Relaxed structures from a DFT study of interstitial Cu at the extrinsic stacking fault on (111) in GaAs (F-43m)

They can include metastable forms, forms that only their symmetry keeps from distorting, and reference structures, such as a clean host or a free molecule. Many lattices were held, and may come from another functional. Learned potentials proposed many of the starting structures, and made any amorphous part.

A periodic cell with the fault and a point defect at one site (84 As, 1 Cu and 84 Ga atoms, charge +1), relaxed in r2SCAN:
169
Lattice="12.0318 -6.9465 0 0 13.8931 0 0 0 22.9622" pbc="T T T"
As 6.01 -3.468 2.431
As 10.014 -3.469 2.424
As 4.008 -0.01 2.419
As 8.021 -0.001 2.429
As 12.021 0.008 2.423
As 1.968 3.494 2.408
As 6.023 3.48 2.418
As 10.019 3.475 2.432
As 12.024 6.944 2.426
As 4.008 6.953 2.427
As 8.019 6.951 2.428
As 2 10.418 2.429
Ga 3.982 2.332 3.118
Ga 8.014 -4.627 3.246
Ga 12.011 -4.635 3.231
Ga 6.021 -1.154 3.248
Ga 10.026 -1.158 3.248
Ga 8.02 2.309 3.248
Ga 12.025 2.319 3.246
Ga 1.997 5.808 3.231
Ga 6.014 5.795 3.233
Ga 10.021 5.789 3.246
Ga 4.008 9.267 3.246
Ga 1.998 12.734 3.234
As 4.055 2.293 5.602
As 8.023 -4.628 5.704
As 12.009 -4.629 5.689
As 6.029 -1.164 5.708
As 10.034 -1.162 5.706
As 8.033 2.307 5.707
As 12.03 2.313 5.704
As 1.992 5.808 5.69
As 6.063 5.806 5.696
As 10.033 5.789 5.704
As 4.013 9.257 5.705
As 2.014 12.688 5.697
Ga 4.036 -2.328 6.535
Ga 8.033 -2.319 6.537
Ga 1.946 1.094 6.454
Ga 6.038 1.146 6.532
Ga 10.036 1.15 6.537
Ga 0.005 4.629 6.535
Ga 8.045 4.616 6.535
Ga 12.024 4.62 6.537
Ga 4.038 4.717 6.454
Ga 2.004 8.117 6.538
Ga 6.022 8.118 6.536
Ga 10.015 8.1 6.537
Cu 3.228 2.765 7.785
As 8.028 -2.319 9.005
As 12.028 -2.313 9.005
As 6.028 1.152 9.019
As 10.033 1.153 9.006
As 8.05 4.616 9.001
As 4.006 4.682 9.049
As 2 8.11 9.007
As 6.017 8.105 9.004
As 10.019 8.105 9.006
As 0.001 11.576 9.004
As 4.038 11.56 9.001
As 1.96 1.138 9.051
Ga 8.019 -4.629 9.835
Ga 6.03 -1.168 9.84
Ga 10.023 -1.156 9.836
Ga 8.037 2.308 9.841
Ga 12.028 2.316 9.836
Ga 6.085 5.799 9.831
Ga 10.039 5.796 9.838
Ga 4.009 9.247 9.838
Ga 2.031 12.671 9.831
Ga 11.996 -4.612 9.854
Ga 1.971 5.809 9.854
Ga 4.074 2.28 10
As 8.016 -4.629 12.283
As 12.015 -4.627 12.297
As 2.002 -1.156 12.279
As 6.018 -1.159 12.287
As 10.023 -1.156 12.285
As 8.023 2.315 12.288
As 12.027 2.319 12.284
As 1.994 5.8 12.297
As 6.012 5.791 12.28
As 10.022 5.79 12.285
As 4.007 9.264 12.285
As 4.002 2.321 12.388
Ga 10.012 -3.467 13.119
Ga 4.01 -0.028 13.13
Ga 8.02 0 13.115
Ga 12.019 0.008 13.119
Ga 1.968 3.494 13.131
Ga 6.039 3.488 13.131
Ga 10.026 3.476 13.112
Ga 12.025 6.947 13.109
Ga 4.006 6.951 13.111
Ga 8.019 6.951 13.11
Ga 1.999 10.419 13.11
Ga 6.013 10.418 13.11
As 10.02 -3.47 15.582
As 0 0.001 15.574
As 4.008 -0.005 15.589
As 8.017 0.002 15.578
As 12.026 0.003 15.581
As 1.997 3.478 15.59
As 6.019 3.478 15.59
As 10.025 3.476 15.577
As 4.009 6.946 15.576
As 8.019 6.948 15.575
As 2.002 10.421 15.576
As 6.013 10.419 15.575
Ga 12.024 -4.631 16.399
Ga 6.016 -1.161 16.399
Ga 10.021 -1.155 16.398
Ga 4.009 2.317 16.395
Ga 8.024 2.317 16.4
Ga 12.029 2.318 16.397
Ga 2.001 5.796 16.399
Ga 6.015 5.795 16.4
Ga 10.026 5.792 16.393
Ga 4.008 9.263 16.393
Ga 8.017 9.263 16.397
Ga 2 12.733 16.4
As 8.017 -4.629 18.849
As 12.026 -4.63 18.849
As 10.02 -1.154 18.849
As 4.007 2.317 18.848
As 12.028 2.318 18.849
As 2.001 5.793 18.85
As 10.024 5.792 18.846
As 4.007 9.263 18.846
As 6.013 -1.158 18.85
As 8.019 2.318 18.85
As 6.013 5.793 18.851
As 1.999 12.735 18.851
Ga 10.022 -5.787 19.663
Ga 8.017 -2.315 19.663
Ga 12.025 -2.312 19.656
Ga 2.001 1.159 19.66
Ga 6.014 1.159 19.66
Ga 10.024 1.16 19.664
Ga 4.007 4.634 19.659
Ga 8.02 4.635 19.659
Ga 12.026 4.632 19.664
Ga 2.002 8.108 19.663
Ga 6.012 8.108 19.664
Ga 4.007 11.577 19.659
As 10.022 -5.787 22.118
As 8.015 -2.314 22.118
As 12.02 -2.31 22.111
As 2 1.158 22.116
As 6.013 1.158 22.116
As 10.022 1.161 22.119
As 4.007 4.634 22.116
As 8.021 4.636 22.115
As 12.026 4.631 22.12
As 2.001 8.106 22.119
As 6.012 8.108 22.12
As 4.006 11.574 22.115
Ga 6.012 -3.47 22.934
Ga 10.02 -3.471 22.929
Ga 4.008 -0.003 22.92
Ga 8.019 0.001 22.932
Ga 12.027 0.004 22.928
Ga 1.993 3.479 22.911
Ga 6.017 3.477 22.919
Ga 10.021 3.475 22.935
Ga 4.008 6.949 22.929
Ga 8.018 6.95 22.932
Ga 12.027 6.947 22.929
Ga 2.001 10.421 22.933

A periodic cell with the fault and a point defect at one site (84 As, 1 Cu and 84 Ga atoms, charge +1), relaxed in r2SCAN:
169
Lattice="12.0318 -6.9465 0 0 13.8931 0 0 0 22.9622" pbc="T T T"
As 6.013 -3.472 2.423
As 10.021 -3.467 2.418
As 0 0 2.434
As 4.019 0 2.418
As 8.021 0 2.433
As 2.01 3.48 2.418
As 6.018 3.475 2.423
As 10.022 3.466 2.418
As 0 6.943 2.423
As 4.01 6.946 2.434
As 8.012 6.947 2.418
As 2.009 10.412 2.418
Ga 8.02 -4.631 3.223
Ga 2.019 -1.166 3.214
Ga 6.018 -1.161 3.245
Ga 10.028 -1.155 3.245
Ga 0 2.331 3.215
Ga 4.011 2.316 3.222
Ga 8.018 2.316 3.245
Ga 2.003 5.792 3.244
Ga 6.014 5.786 3.245
Ga 10.013 5.781 3.214
Ga 0 9.261 3.222
Ga 4.014 9.262 3.245
As 7.979 -4.608 5.684
As 2.076 -1.2 5.686
As 6.019 -1.153 5.707
As 10.021 -1.159 5.706
As 4.053 2.34 5.683
As 8.024 2.311 5.706
As 0.001 2.392 5.686
As 9.961 5.749 5.686
As 2.011 5.788 5.706
As 6.014 5.793 5.707
As -0.001 9.212 5.683
As 4.008 9.257 5.706
Cu 0.005 -0.004 5.96
Ga 8.021 -2.305 6.548
Ga 6.027 1.153 6.549
Ga 10.017 1.15 6.548
Ga 4.012 4.643 6.548
Ga 2.014 8.097 6.548
Ga 6.006 8.1 6.548
Ga 9.932 -5.734 6.569
Ga 4.08 -2.355 6.601
Ga 2.105 1.213 6.569
Ga 7.956 4.593 6.599
Ga 0.001 4.707 6.599
Ga 0.002 11.463 6.569
As 10.014 -5.782 9.022
As 4.017 -2.319 9.044
As 8.02 -2.315 9.013
As 2.016 1.165 9.022
As 6.015 1.159 9.013
As 10.025 1.158 9.013
As -0.001 4.641 9.043
As 4.01 4.632 9.013
As 8.012 4.627 9.043
As 12.03 4.618 9.022
As 2.004 8.105 9.013
As 6.014 8.105 9.013
Ga 8.008 -4.623 9.848
Ga 12.03 -4.63 9.834
Ga 2.004 -1.157 9.834
Ga 6.024 -1.151 9.846
Ga 10.015 -1.152 9.846
Ga 4.022 2.323 9.849
Ga 8.02 2.305 9.846
Ga 12.03 2.302 9.849
Ga 2.014 5.795 9.846
Ga 6.005 5.795 9.846
Ga 10.024 5.789 9.834
Ga 4.009 9.251 9.846
As 8.018 -4.628 12.291
As 2.004 -1.156 12.282
As 6.017 -1.155 12.291
As 10.023 -1.155 12.291
As -0.001 2.316 12.282
As 4.012 2.319 12.292
As 8.02 2.314 12.291
As 2.006 5.792 12.291
As 6.013 5.791 12.291
As 10.026 5.79 12.282
As -0.001 9.26 12.292
As 4.01 9.26 12.292
Ga 12.03 -6.945 13.107
Ga 6.012 -3.471 13.113
Ga 10.025 -3.472 13.109
Ga 4.01 0.001 13.109
Ga 8.02 0.001 13.119
Ga 12.03 -0.002 13.113
Ga 2.004 3.475 13.109
Ga 6.017 3.476 13.113
Ga 10.025 3.474 13.109
Ga 4.009 6.947 13.119
Ga 8.019 6.948 13.109
Ga 2.004 10.421 13.109
As 6.014 -3.472 15.576
As 10.026 -3.473 15.574
As -0.001 0.001 15.572
As 4.009 0.001 15.574
As 8.02 0.001 15.581
As 2.004 3.474 15.574
As 6.016 3.475 15.576
As 10.026 3.475 15.574
As -0.001 6.947 15.576
As 4.01 6.948 15.581
As 8.021 6.948 15.574
As 2.004 10.422 15.574
Ga 8.021 -4.63 16.392
Ga 2.004 -1.156 16.391
Ga 6.014 -1.156 16.393
Ga 10.027 -1.158 16.393
Ga 0 2.316 16.391
Ga 4.01 2.317 16.392
Ga 8.021 2.318 16.393
Ga 2.004 5.789 16.393
Ga 6.017 5.79 16.393
Ga 10.026 5.791 16.391
Ga -0.001 9.263 16.392
Ga 4.01 9.264 16.393
As 8.02 -4.63 18.846
As 2.004 -1.157 18.845
As 6.014 -1.157 18.846
As 10.026 -1.158 18.845
As -0.001 2.315 18.845
As 4.01 2.316 18.846
As 8.021 2.317 18.846
As 2.004 5.788 18.846
As 6.016 5.79 18.846
As 10.026 5.79 18.844
As -0.001 9.262 18.846
As 4.009 9.263 18.845
Ga 10.026 -5.788 19.658
Ga 4.009 -2.314 19.656
Ga 8.02 -2.314 19.657
Ga 2.004 1.158 19.658
Ga 6.017 1.159 19.657
Ga 10.026 1.157 19.657
Ga -0.001 4.631 19.656
Ga 4.011 4.633 19.657
Ga 8.021 4.632 19.656
Ga 2.005 8.104 19.657
Ga 6.014 8.105 19.657
Ga -0.001 11.579 19.658
As 10.025 -5.789 22.116
As 4.01 -2.315 22.113
As 8.018 -2.314 22.114
As 2.006 1.158 22.116
As 6.019 1.159 22.115
As 10.026 1.155 22.114
As -0.001 4.631 22.113
As 4.012 4.633 22.115
As 8.021 4.631 22.112
As 2.006 8.101 22.114
As 6.012 8.105 22.114
As 0 11.577 22.116
Ga 6.014 -3.472 22.926
Ga 10.024 -3.471 22.921
Ga 0 0 22.926
Ga 4.014 0 22.921
Ga 8.021 0 22.933
Ga 2.007 3.476 22.921
Ga 6.017 3.474 22.925
Ga 10.025 3.47 22.921
Ga 0 6.945 22.925
Ga 4.011 6.947 22.933
Ga 8.018 6.947 22.921
Ga 2.006 10.417 22.921

A periodic cell with the fault and a point defect at one site (84 As, 1 Cu and 84 Ga atoms, charge +1), relaxed in r2SCAN:
169
Lattice="12.0318 -6.9465 0 0 13.8931 0 0 0 22.9622" pbc="T T T"
As 6.015 -3.472 2.432
As 10.027 -3.473 2.436
As 0.001 0.001 2.433
As 4.011 0.001 2.433
As 8.021 0.001 2.433
As 2.006 3.474 2.433
As 6.016 3.473 2.436
As 10.028 3.474 2.433
As 0 6.946 2.432
As 4.011 6.946 2.433
As 8.023 6.947 2.433
As 2.006 10.421 2.436
Ga 8.02 -4.63 3.245
Ga 2.006 -1.156 3.248
Ga 6.017 -1.157 3.245
Ga 10.026 -1.156 3.245
Ga 0.002 2.316 3.248
Ga 4.01 2.316 3.247
Ga 8.023 2.316 3.245
Ga 2.006 5.79 3.245
Ga 6.018 5.79 3.245
Ga 10.027 5.789 3.245
Ga 0 9.261 3.245
Ga 4.012 9.261 3.245
As 2.005 -1.158 5.706
As 6.018 -1.159 5.701
As 10.025 -1.155 5.702
As -0.001 2.316 5.706
As 4.011 2.316 5.705
As 8.024 2.316 5.702
As 12.03 2.313 5.702
As 2.005 5.791 5.701
As 6.017 5.791 5.702
As 10.024 5.788 5.701
As 4.012 9.26 5.702
As 8.018 9.262 5.702
Ga 4.013 -2.318 6.514
Ga 8.023 -2.316 6.519
Ga 2.005 1.158 6.521
Ga 6.019 1.158 6.514
Ga 10.027 1.158 6.527
Ga -0.001 4.635 6.514
Ga 4.012 4.635 6.514
Ga 8.019 4.63 6.519
Ga 12.029 4.629 6.514
Ga 2.005 8.107 6.519
Ga 6.016 8.105 6.527
Ga 10.023 8.104 6.514
As 8.022 -2.317 8.993
As 12.027 -2.307 8.987
As 2.003 1.158 9.006
As 6.023 1.157 8.987
As 10.025 1.158 9.003
As 4.013 4.639 8.986
As 8.018 4.63 8.993
As 12.025 4.623 8.987
As 2.004 8.107 8.992
As 6.014 8.104 9.003
As 10.015 8.103 8.987
As 4.015 11.57 8.987
Ga 8.017 -4.628 9.815
Ga 12.014 -4.622 9.785
Ga 6.015 -1.158 9.794
Ga 10.021 -1.158 9.815
Ga 4.023 2.324 9.785
Ga 8.021 2.318 9.815
Ga 2.004 5.79 9.794
Ga 6.018 5.788 9.815
Ga 10.024 5.788 9.795
Ga 0 9.259 9.815
Ga 4.007 9.259 9.815
Ga 2.003 12.717 9.785
As 11.959 -4.589 12.254
As 6.055 -1.18 12.251
As 10.027 -1.153 12.274
As 8.023 2.311 12.274
As 12.024 2.315 12.274
As 4.077 2.356 12.253
As 2.004 5.837 12.251
As 6.012 5.794 12.274
As 9.984 5.765 12.252
As 4.014 9.262 12.274
As 8.015 9.257 12.274
As 2.003 12.655 12.253
Cu 2.002 1.158 12.501
Ga 4.102 -0.055 13.134
Ga 8.029 0.005 13.116
Ga 12.02 0.006 13.114
Ga 10.024 3.462 13.117
Ga 2.002 3.583 13.134
Ga 11.935 6.892 13.135
Ga 4.018 6.953 13.116
Ga 8.009 6.951 13.117
Ga 6.014 10.41 13.114
Ga 9.954 -3.434 13.168
Ga 6.082 3.512 13.167
Ga 2.003 10.34 13.168
As 6.015 -3.473 15.579
As 10.018 -3.469 15.611
As 4.021 -0.006 15.588
As 8.02 0.001 15.581
As 2.004 3.487 15.588
As 6.022 3.478 15.61
As 10.026 3.474 15.581
As -0.001 6.947 15.579
As 4.01 6.947 15.581
As 8.02 6.947 15.581
As 12.02 6.941 15.588
As 2.004 10.412 15.611
Ga 2.005 -1.157 16.4
Ga 6.027 -1.164 16.416
Ga 10.026 -1.146 16.414
Ga 0 2.316 16.4
Ga 4.01 2.316 16.4
Ga 8.03 2.311 16.414
Ga 12.022 2.31 16.414
Ga 2.004 5.803 16.416
Ga 6.015 5.8 16.414
Ga 10.015 5.783 16.417
Ga 4.02 9.257 16.414
Ga 8.01 9.257 16.414
As 2.005 -1.156 18.851
As 6.018 -1.159 18.862
As 10.026 -1.155 18.861
As 0.001 2.315 18.851
As 4.009 2.315 18.851
As 8.023 2.315 18.861
As 12.029 2.314 18.861
As 2.005 5.792 18.862
As 6.016 5.792 18.861
As 10.024 5.788 18.863
As 4.012 9.261 18.861
As 8.018 9.261 18.861
Ga 10.026 -5.788 19.673
Ga 4.01 -2.315 19.673
Ga 8.023 -2.316 19.678
Ga 2.005 1.158 19.671
Ga 6.016 1.159 19.673
Ga 10.026 1.158 19.682
Ga -0.001 4.631 19.673
Ga 4.011 4.631 19.673
Ga 8.019 4.63 19.678
Ga 2.005 8.107 19.678
Ga 6.016 8.105 19.682
Ga 0 11.578 19.673
As 10.028 -5.787 22.125
As 4.01 -2.314 22.125
As 8.022 -2.315 22.128
As 2.006 1.158 22.124
As 6.015 1.159 22.125
As 10.027 1.158 22.131
As 0 4.63 22.125
As 4.011 4.63 22.125
As 8.021 4.631 22.129
As 2.006 8.106 22.128
As 6.016 8.105 22.13
As 0.002 11.579 22.125
Ga 6.016 -3.471 22.941
Ga 10.028 -3.473 22.944
Ga 0.001 0.001 22.941
Ga 4.011 0.001 22.941
Ga 8.021 0.001 22.941
Ga 2.006 3.474 22.94
Ga 6.016 3.474 22.943
Ga 10.028 3.475 22.941
Ga 0.001 6.946 22.941
Ga 4.011 6.946 22.941
Ga 8.023 6.948 22.941
Ga 2.006 10.421 22.944

A periodic cell with the fault and a point defect at one site (84 As, 1 Cu and 84 Ga atoms, charge +1), relaxed in r2SCAN:
169
Lattice="12.0318 -6.9465 0 0 13.8931 0 0 0 22.9622" pbc="T T T"
As 6.015 -3.473 2.427
As 10.025 -3.473 2.429
As -0.001 0 2.428
As 4.011 -0.001 2.429
As 8.017 0.002 2.429
As 2.005 3.474 2.427
As 6.016 3.474 2.428
As 10.026 3.474 2.428
As -0.001 6.948 2.428
As 4.011 6.948 2.429
As 8.024 6.949 2.429
As 2.005 10.417 2.429
Ga 8.019 -4.629 3.242
Ga 6.015 -1.16 3.242
Ga 10.023 -1.155 3.234
Ga 0 2.316 3.236
Ga 4.011 2.316 3.236
Ga 8.022 2.318 3.242
Ga 12.029 2.317 3.242
Ga 2.005 5.79 3.236
Ga 6.019 5.791 3.234
Ga 10.027 5.787 3.242
Ga 4.013 9.264 3.242
Ga 2.005 12.733 3.234
As 8.017 -4.628 5.702
As 6.014 -1.162 5.702
As 10.015 -1.151 5.694
As -0.001 2.316 5.697
As 4.01 2.316 5.697
As 8.024 2.319 5.702
As 12.027 2.317 5.702
As 2.004 5.79 5.697
As 6.026 5.796 5.694
As 10.027 5.785 5.702
As 4.014 9.264 5.702
As 2.005 12.724 5.694
Ga 4.01 -2.315 6.525
Ga 8.021 -2.314 6.525
Ga 12.02 -2.308 6.493
Ga 2.005 1.146 6.493
Ga 6.018 1.157 6.501
Ga 10.026 1.158 6.525
Ga 4.021 4.638 6.493
Ga 8.02 4.632 6.525
Ga 2.005 8.108 6.501
Ga 6.016 8.105 6.525
Ga 10.024 8.104 6.501
Ga 0.001 11.578 6.525
As 4.015 -2.315 9.001
As 8.017 -2.32 9.001
As 11.967 -2.279 8.976
As 2.006 1.083 8.975
As 6.06 1.133 8.975
As 10.029 1.163 9.001
As 8.023 4.626 9.001
As 12.025 4.631 9.001
As 4.075 4.669 8.975
As 6.013 8.11 9.001
As 9.982 8.079 8.976
As 2.005 8.155 8.976
Cu 2.006 3.472 9.267
Ga 6.016 -1.168 9.839
Ga 8.03 2.32 9.839
Ga 12.022 2.322 9.839
Ga 10.024 5.778 9.839
Ga 4.018 9.268 9.839
Ga 8.011 9.267 9.839
Ga 11.932 -4.69 9.857
Ga 9.959 -1.12 9.886
Ga 4.111 2.257 9.856
Ga 6.081 5.827 9.886
Ga 2.003 5.904 9.856
Ga 2.004 12.658 9.887
As 12.02 -4.637 12.296
As 2.005 -1.158 12.316
As 6.019 -1.159 12.286
As 10.025 -1.157 12.316
As 4.021 2.31 12.296
As 8.024 2.314 12.286
As 2.004 5.802 12.296
As 6.016 5.789 12.316
As 10.022 5.787 12.286
As -0.001 9.267 12.286
As 4.01 9.267 12.286
As 8.017 9.261 12.286
Ga 6.015 -3.473 13.116
Ga 10.014 -3.478 13.125
Ga 4.02 -0.007 13.124
Ga 8.014 0.004 13.125
Ga 12.029 0.013 13.125
Ga 2.004 3.474 13.097
Ga 6.027 3.468 13.125
Ga 10.025 3.474 13.118
Ga 12.02 6.939 13.125
Ga 4.011 6.959 13.124
Ga 8.027 6.951 13.125
Ga 2.004 10.412 13.125
As 6.015 -3.473 15.579
As 10.024 -3.473 15.585
As 4.011 -0.001 15.585
As 8.019 0.002 15.586
As 2.005 3.474 15.565
As 6.017 3.473 15.585
As 10.026 3.474 15.581
As -0.001 6.949 15.585
As 4.011 6.949 15.585
As 8.023 6.948 15.585
As 12.03 6.946 15.585
As 2.005 10.418 15.586
Ga 8.019 -4.63 16.404
Ga 2.005 -1.159 16.402
Ga 6.016 -1.159 16.404
Ga 10.025 -1.156 16.402
Ga 0.001 2.317 16.397
Ga 4.009 2.317 16.397
Ga 8.023 2.317 16.405
Ga 12.03 2.317 16.405
Ga 2.005 5.788 16.397
Ga 6.017 5.79 16.402
Ga 10.026 5.788 16.404
Ga 4.012 9.264 16.404
As 0.001 2.317 18.849
As 4.009 2.317 18.848
As 2.004 5.787 18.848
As 8.02 -4.63 18.854
As 2.004 -1.158 18.852
As 6.015 -1.158 18.854
As 10.026 -1.157 18.852
As 8.021 2.317 18.854
As 12.03 2.316 18.854
As 6.015 5.789 18.852
As 10.026 5.789 18.854
As 4.011 9.263 18.854
Ga 10.027 -5.787 19.664
Ga 4.01 -2.315 19.668
Ga 8.021 -2.314 19.668
Ga 2.005 1.158 19.665
Ga 6.014 1.159 19.664
Ga 10.026 1.158 19.668
Ga 0 4.631 19.665
Ga 4.01 4.632 19.665
Ga 8.021 4.632 19.668
Ga 2.005 8.104 19.664
Ga 6.016 8.104 19.668
Ga 0 11.578 19.668
As 10.027 -5.787 22.119
As 4.009 -2.315 22.122
As 8.021 -2.314 22.122
As 2.005 1.158 22.12
As 6.014 1.159 22.119
As 10.025 1.158 22.122
As -0.001 4.631 22.12
As 4.01 4.632 22.12
As 8.021 4.632 22.122
As 2.005 8.103 22.119
As 6.016 8.104 22.122
As 0 11.578 22.122
Ga 6.015 -3.472 22.932
Ga 10.026 -3.473 22.934
Ga 0 0.001 22.933
Ga 4.01 0.001 22.934
Ga 8.019 0.002 22.934
Ga 2.005 3.474 22.932
Ga 6.015 3.474 22.933
Ga 10.026 3.474 22.933
Ga 0 6.947 22.933
Ga 4.01 6.947 22.934
Ga 8.023 6.948 22.934
Ga 2.005 10.418 22.934

A periodic cell with the fault and a point defect at one site (84 As, 1 Cu and 84 Ga atoms, charge +1), relaxed in r2SCAN:
169
Lattice="12.0318 -6.9465 0 0 13.8931 0 0 0 22.9622" pbc="T T T"
As 6.017 -3.472 2.441
As 10.028 -3.471 2.442
As 0.002 0.002 2.436
As 4.01 0.002 2.436
As 8.022 0.002 2.441
As 2.005 3.474 2.436
As 6.016 3.474 2.443
As 10.027 3.475 2.441
As 0.001 6.949 2.441
As 4.011 6.948 2.441
As 8.021 6.948 2.44
As 2.007 10.421 2.444
Ga 8.023 -4.629 3.255
Ga 2.006 -1.155 3.254
Ga 6.016 -1.155 3.253
Ga 10.027 -1.155 3.256
Ga 0.001 2.317 3.253
Ga 4.01 2.317 3.254
Ga 8.022 2.318 3.256
Ga 2.006 5.79 3.253
Ga 6.017 5.79 3.256
Ga 10.028 5.791 3.253
Ga 0.001 9.264 3.256
Ga 4.013 9.263 3.256
As 8.022 -4.63 5.708
As 2.006 -1.157 5.708
As 6.016 -1.156 5.708
As 10.027 -1.156 5.709
As 0 2.317 5.707
As 4.01 2.316 5.708
As 8.022 2.316 5.709
As 2.005 5.789 5.708
As 6.016 5.79 5.709
As 10.027 5.79 5.707
As 0 9.263 5.709
As 4.011 9.263 5.709
Ga 10.027 -5.788 6.526
Ga 4.012 -2.315 6.526
Ga 8.022 -2.315 6.526
Ga 2.005 1.159 6.525
Ga 6.016 1.16 6.526
Ga 10.027 1.159 6.527
Ga 0 4.633 6.527
Ga 4.011 4.632 6.526
Ga 8.021 4.632 6.526
Ga 2.006 8.105 6.527
Ga 6.017 8.106 6.526
Ga 0.001 11.579 6.526
As 4.011 -2.317 8.997
As 8.024 -2.317 8.997
As 2.004 1.157 8.996
As 6.017 1.157 8.997
As 10.026 1.158 8.996
As -0.001 4.632 8.998
As 4.01 4.632 8.997
As 8.017 4.629 8.997
As 12.03 4.63 8.997
As 2.005 8.108 8.997
As 6.015 8.104 8.996
As 10.025 8.104 8.997
Ga 12.031 -4.632 9.807
Ga 6.018 -1.16 9.805
Ga 10.026 -1.156 9.812
Ga 4.01 2.315 9.806
Ga 8.022 2.314 9.812
Ga 12.029 2.314 9.812
Ga 2.004 5.792 9.805
Ga 6.014 5.79 9.812
Ga 10.022 5.787 9.805
Ga 4.012 9.261 9.812
Ga 8.018 9.26 9.812
Ga 2.005 12.734 9.806
As 6.026 -1.165 12.262
As 10.027 -1.154 12.269
As -0.001 2.314 12.265
As 4.01 2.314 12.265
As 8.024 2.312 12.27
As 12.026 2.314 12.269
As 2.004 5.8 12.262
As 6.014 5.792 12.269
As 10.015 5.782 12.262
As 4.015 9.259 12.269
As 8.018 9.258 12.269
As 2.005 12.734 12.264
Ga 6.016 -3.474 13.092
Ga 10.024 -3.473 13.068
Ga 4.021 -0.008 13.06
Ga 8.02 -0.002 13.093
Ga 2.005 3.484 13.06
Ga 6.017 3.474 13.068
Ga 10.024 3.473 13.093
Ga 0 6.946 13.092
Ga 4.009 6.946 13.093
Ga 8.02 6.945 13.093
Ga 12.02 6.938 13.06
Ga 2.005 10.416 13.067
As 9.984 -3.449 15.543
As 4.075 -0.04 15.542
As 2.006 3.545 15.542
As 6.059 3.498 15.543
As 11.969 6.906 15.543
As 2.005 10.365 15.541
As 8.025 0.004 15.569
As 12.027 -0.001 15.567
As 10.029 3.468 15.569
As 4.016 6.946 15.569
As 8.018 6.951 15.569
As 6.013 10.416 15.568
Cu 2.006 1.152 15.848
Ga 11.933 -4.575 16.424
Ga 10.026 -1.148 16.406
Ga 8.031 2.311 16.406
Ga 12.023 2.308 16.406
Ga 4.111 2.373 16.424
Ga 6.017 5.799 16.406
Ga 4.021 9.255 16.405
Ga 8.011 9.258 16.405
Ga 2.007 12.614 16.424
Ga 6.082 -1.195 16.456
Ga 9.961 5.751 16.455
Ga 2.005 5.863 16.455
As 8.017 -4.628 18.855
As 12.02 -4.624 18.865
As 6.016 -1.158 18.888
As 10.023 -1.155 18.856
As 4.021 2.322 18.865
As 8.025 2.318 18.856
As 2.005 5.79 18.887
As 6.019 5.791 18.856
As 10.026 5.788 18.887
As 0 9.257 18.855
As 4.01 9.258 18.855
As 2.005 12.721 18.866
Ga 10.014 -5.783 19.688
Ga 8.028 -2.319 19.689
Ga 12.021 -2.308 19.689
Ga 2.005 1.158 19.66
Ga 6.027 1.165 19.689
Ga 10.026 1.158 19.681
Ga 4.021 4.638 19.689
Ga 8.014 4.628 19.689
Ga 2.005 8.112 19.689
Ga 6.016 8.105 19.681
Ga -0.001 11.564 19.689
Ga 4.012 11.564 19.69
As 10.025 -5.787 22.135
As 4.011 -2.316 22.137
As 8.023 -2.315 22.137
As 12.03 -2.313 22.136
As 2.005 1.159 22.115
As 6.018 1.16 22.136
As 10.027 1.159 22.131
As 4.012 4.633 22.136
As 8.019 4.631 22.137
As 2.006 8.107 22.137
As 6.016 8.105 22.131
As 0.001 11.577 22.136
Ga 0.002 0.002 22.945
Ga 4.01 0.002 22.945
Ga 2.005 3.473 22.945
Ga 6.018 -3.474 22.953
Ga 10.027 -3.472 22.955
Ga 8.024 0.002 22.952
Ga 6.016 3.475 22.956
Ga 10.026 3.474 22.952
Ga 4.012 6.949 22.952
Ga 8.02 6.948 22.951
Ga 0 6.95 22.953
Ga 2.006 10.421 22.956
